Relaxed surfaces of Zr2CoCuGe2 (P3m1)

Miller indices refer to the conventional cell with roughly a = 4.1 Å, c = 6.6 Å. A slab's termination, or an adsorbate's site, needn't be the most stable one. Unless it was free, the lattice is the bulk crystal's, which may come from another functional.

A (10-12) slab (4 Co, 4 Cu, 8 Ge and 8 Zr atoms), relaxed in r2SCAN with the first 12 atoms held:
24
Lattice="4.1087 0 0 0 9.6941 0 0 0 23.513" pbc="T T F"
Co 0 6.925 9.916
Ge 2.054 2.559 10.436
Zr 2.054 9.259 10.693
Cu 0 1.303 10.825
Zr 0 4.491 10.778
Ge 2.054 6.479 11.181
Co 2.054 4.313 12.332
Ge 0 9.641 12.852
Zr 0 6.647 13.109
Zr 2.054 1.879 13.194
Cu 2.054 8.385 13.241
Ge 0 3.867 13.597
Ge 0 5.269 7.961
Zr 0 2.293 8.279
Zr 2.054 7.161 8.342
Cu 2.054 4.161 8.546
Co 2.054 0.692 8.559
Ge 0 9.157 8.64
Co 0 1.774 14.791
Zr 2.054 4.038 15.413
Ge 2.054 7.06 15.37
Cu 0 5.856 15.618
Zr 0 9.04 15.605
Ge 2.054 1.306 16.024

A (10-12) slab (4 Co, 4 Cu, 8 Ge and 8 Zr atoms), relaxed in r2SCAN with the first 13 atoms held:
24
Lattice="4.1087 0 0 0 9.6941 0 0 0 23.513" pbc="T T F"
Ge 0 5.269 6.711
Zr 0 2.293 7.029
Zr 2.054 7.161 7.092
Co 2.054 0.692 7.309
Cu 2.054 4.161 7.296
Ge 0 9.157 7.39
Co 0 6.925 8.666
Ge 2.054 2.559 9.186
Zr 2.054 9.259 9.443
Zr 0 4.491 9.528
Cu 0 1.303 9.575
Ge 2.054 6.479 9.931
Co 2.054 4.313 11.082
Ge 0 9.654 11.637
Zr 0 6.692 11.831
Zr 2.054 1.891 11.907
Cu 2.054 8.475 12.138
Ge 0 3.916 12.316
Co 0 1.807 13.527
Zr 2.054 4.035 14.132
Ge 2.054 7.061 14.166
Cu 0 5.859 14.327
Zr 0 9.061 14.381
Ge 2.054 1.32 14.752

A (10-12) slab (4 Co, 4 Cu, 8 Ge and 8 Zr atoms), relaxed in r2SCAN with the first 13 atoms held:
24
Lattice="4.1087 0 0 0 9.6941 0 0 0 23.513" pbc="T T F"
Ge 2.054 1.306 6.239
Cu 0 5.856 6.645
Zr 0 9.04 6.658
Zr 2.054 4.038 6.85
Ge 2.054 7.06 6.893
Co 0 1.774 7.472
Ge 0 3.867 8.666
Cu 2.054 8.385 9.022
Zr 2.054 1.879 9.069
Zr 0 6.647 9.154
Ge 0 9.641 9.411
Co 2.054 4.313 9.931
Ge 2.054 6.479 11.082
Cu 0 1.327 11.488
Zr 0 4.49 11.507
Zr 2.054 9.198 11.463
Ge 2.054 2.551 11.935
Co 0 7.049 12.328
Co 2.054 0.734 13.613
Ge 0 9.223 13.559
Cu 2.054 4.261 13.723
Zr 2.054 7.248 13.904
Zr 0 2.345 14.025
Ge 0 5.359 14.293

A (10-12) slab with N added as an adsorbate (8 Co, 8 Cu, 16 Ge, 1 N and 16 Zr atoms), relaxed in r2SCAN with the first 26 atoms held:
49
Lattice="8.2174 0 0 0 9.6941 0 0 0 23.513" pbc="T T F"
Ge 2.054 1.306 6.239
Ge 6.163 1.306 6.239
Cu 0 5.856 6.645
Cu 4.109 5.856 6.645
Zr 0 9.04 6.658
Zr 4.109 9.04 6.658
Zr 2.054 4.038 6.85
Zr 6.163 4.038 6.85
Ge 2.054 7.06 6.893
Ge 6.163 7.06 6.893
Co 0 1.774 7.472
Co 4.109 1.774 7.472
Ge 0 3.867 8.666
Ge 4.109 3.867 8.666
Cu 2.054 8.385 9.022
Cu 6.163 8.385 9.022
Zr 2.054 1.879 9.069
Zr 6.163 1.879 9.069
Zr 0 6.647 9.154
Zr 4.109 6.647 9.154
Ge 0 9.641 9.411
Ge 4.109 9.641 9.411
Co 2.054 4.313 9.931
Co 6.163 4.313 9.931
Ge 2.054 6.479 11.082
Ge 6.163 6.479 11.082
Cu 4.137 1.33 11.462
Cu 8.189 1.33 11.462
Zr 4.141 4.478 11.509
Zr 8.185 4.478 11.509
Zr 6.163 9.189 11.474
Zr 2.054 9.248 11.621
Ge 2.054 2.581 11.767
Ge 6.163 2.524 11.934
Co 4.129 6.991 12.303
Co 8.197 6.991 12.303
Co 6.163 0.719 13.576
Cu 2.054 4.306 13.579
Ge 4.183 9.106 13.562
Ge 8.143 9.106 13.562
Cu 6.163 3.965 13.883
Zr 6.163 7.009 13.894
Zr 2.054 7.143 13.926
Co 2.055 0.051 14.143
Zr 0.29 2.183 14.079
Zr 3.819 2.184 14.079
Ge 4.127 5.228 14.286
Ge 8.199 5.227 14.286
N 2.054 1.779 14.944

A (10-12) slab with N added as an adsorbate (8 Co, 8 Cu, 16 Ge, 1 N and 16 Zr atoms), relaxed in r2SCAN with the first 26 atoms held:
49
Lattice="8.2174 0 0 0 9.6941 0 0 0 23.513" pbc="T T F"
Ge 0 5.269 6.711
Ge 4.109 5.269 6.711
Zr 0 2.293 7.029
Zr 4.109 2.293 7.029
Zr 2.054 7.161 7.092
Zr 6.163 7.161 7.092
Co 2.054 0.692 7.309
Co 6.163 0.692 7.309
Cu 2.054 4.161 7.296
Cu 6.163 4.161 7.296
Ge 0 9.157 7.39
Ge 4.109 9.157 7.39
Co 0 6.925 8.666
Co 4.109 6.925 8.666
Ge 2.054 2.559 9.186
Ge 6.163 2.559 9.186
Zr 2.054 9.259 9.443
Zr 6.163 9.259 9.443
Zr 0 4.491 9.528
Zr 4.109 4.491 9.528
Cu 0 1.303 9.575
Cu 4.109 1.303 9.575
Ge 2.054 6.479 9.931
Ge 6.163 6.479 9.931
Co 2.054 4.313 11.082
Co 6.163 4.313 11.082
Ge 0 9.535 11.476
Ge 4.109 0.043 11.618
Zr 4.109 6.689 11.823
Zr 0 6.648 11.894
Zr 1.934 1.865 11.97
Zr 6.283 1.865 11.97
Cu 2.071 8.533 12.144
Cu 6.146 8.533 12.144
Ge 0 3.828 12.191
Ge 4.109 3.903 12.356
Co 4.109 1.908 13.609
Co 0 2.521 14.214
Zr 1.891 4.289 14.2
Zr 6.326 4.289 14.2
Ge 2.035 7.23 14.162
Ge 6.182 7.23 14.162
Zr 0 9.326 14.202
Zr 4.109 9.176 14.339
Cu 4.109 6.096 14.366
Ge 2.057 1.405 14.71
Ge 6.161 1.405 14.71
Cu 0 6.224 14.704
N 0 4.292 15.087

A (10-12) slab (8 Co, 8 Cu, 16 Ge and 16 Zr atoms), relaxed in r2SCAN with the first 26 atoms held:
48
Lattice="8.2174 0 0 0 9.6941 0 0 0 23.513" pbc="T T F"
Ge 2.054 1.306 6.239
Ge 6.163 1.306 6.239
Cu 0 5.856 6.645
Cu 4.109 5.856 6.645
Zr 0 9.04 6.658
Zr 4.109 9.04 6.658
Zr 2.054 4.038 6.85
Zr 6.163 4.038 6.85
Ge 2.054 7.06 6.893
Ge 6.163 7.06 6.893
Co 0 1.774 7.472
Co 4.109 1.774 7.472
Ge 0 3.867 8.666
Ge 4.109 3.867 8.666
Cu 2.054 8.385 9.022
Cu 6.163 8.385 9.022
Zr 2.054 1.879 9.069
Zr 6.163 1.879 9.069
Zr 0 6.647 9.154
Zr 4.109 6.647 9.154
Ge 0 9.641 9.411
Ge 4.109 9.641 9.411
Co 2.054 4.313 9.931
Co 6.163 4.313 9.931
Ge 2.054 6.479 11.082
Ge 6.163 6.479 11.082
Cu 0 1.329 11.484
Cu 4.108 1.329 11.484
Zr 0 4.489 11.508
Zr 4.109 4.489 11.508
Zr 2.054 9.197 11.465
Zr 6.163 9.197 11.465
Ge 2.054 2.549 11.936
Ge 6.163 2.549 11.935
Co 0 7.048 12.328
Co 4.109 7.048 12.328
Co 2.055 0.729 13.616
Co 6.163 0.729 13.616
Ge 0 9.219 13.558
Ge 4.109 9.219 13.559
Cu 2.054 4.258 13.725
Cu 6.163 4.256 13.726
Zr 2.054 7.243 13.904
Zr 6.163 7.242 13.905
Zr 0 2.34 14.023
Zr 4.108 2.34 14.023
Ge 0 5.353 14.295
Ge 4.109 5.353 14.295

A (10-12) slab (8 Co, 8 Cu, 16 Ge and 16 Zr atoms), relaxed in HSE06+D4 with the first 26 atoms held:
48
Lattice="8.2174 0 0 0 9.6941 0 0 0 23.513" pbc="T T F"
Ge 2.054 1.306 6.239
Ge 6.163 1.306 6.239
Cu 0 5.856 6.645
Cu 4.109 5.856 6.645
Zr 0 9.04 6.658
Zr 4.109 9.04 6.658
Zr 2.054 4.038 6.85
Zr 6.163 4.038 6.85
Ge 2.054 7.06 6.893
Ge 6.163 7.06 6.893
Co 0 1.774 7.472
Co 4.109 1.774 7.472
Ge 0 3.867 8.666
Ge 4.109 3.867 8.666
Cu 2.054 8.385 9.022
Cu 6.163 8.385 9.022
Zr 2.054 1.879 9.069
Zr 6.163 1.879 9.069
Zr 0 6.647 9.154
Zr 4.109 6.647 9.154
Ge 0 9.641 9.411
Ge 4.109 9.641 9.411
Co 2.054 4.313 9.931
Co 6.163 4.313 9.931
Ge 2.054 6.479 11.082
Ge 6.163 6.479 11.082
Cu 0 1.36 11.406
Cu 4.109 1.36 11.406
Zr 0 4.499 11.47
Zr 4.109 4.499 11.47
Zr 2.054 9.203 11.45
Zr 6.163 9.203 11.45
Ge 2.054 2.562 11.901
Ge 6.163 2.562 11.901
Co 0 7.064 12.272
Co 4.109 7.064 12.272
Ge 0 9.228 13.498
Ge 4.109 9.228 13.498
Co 2.054 0.772 13.56
Co 6.163 0.772 13.56
Cu 2.054 4.299 13.643
Cu 6.163 4.299 13.643
Zr 2.054 7.274 13.86
Zr 6.163 7.274 13.86
Zr 0 2.308 13.955
Zr 4.109 2.308 13.955
Ge 0 5.385 14.22
Ge 4.109 5.385 14.22
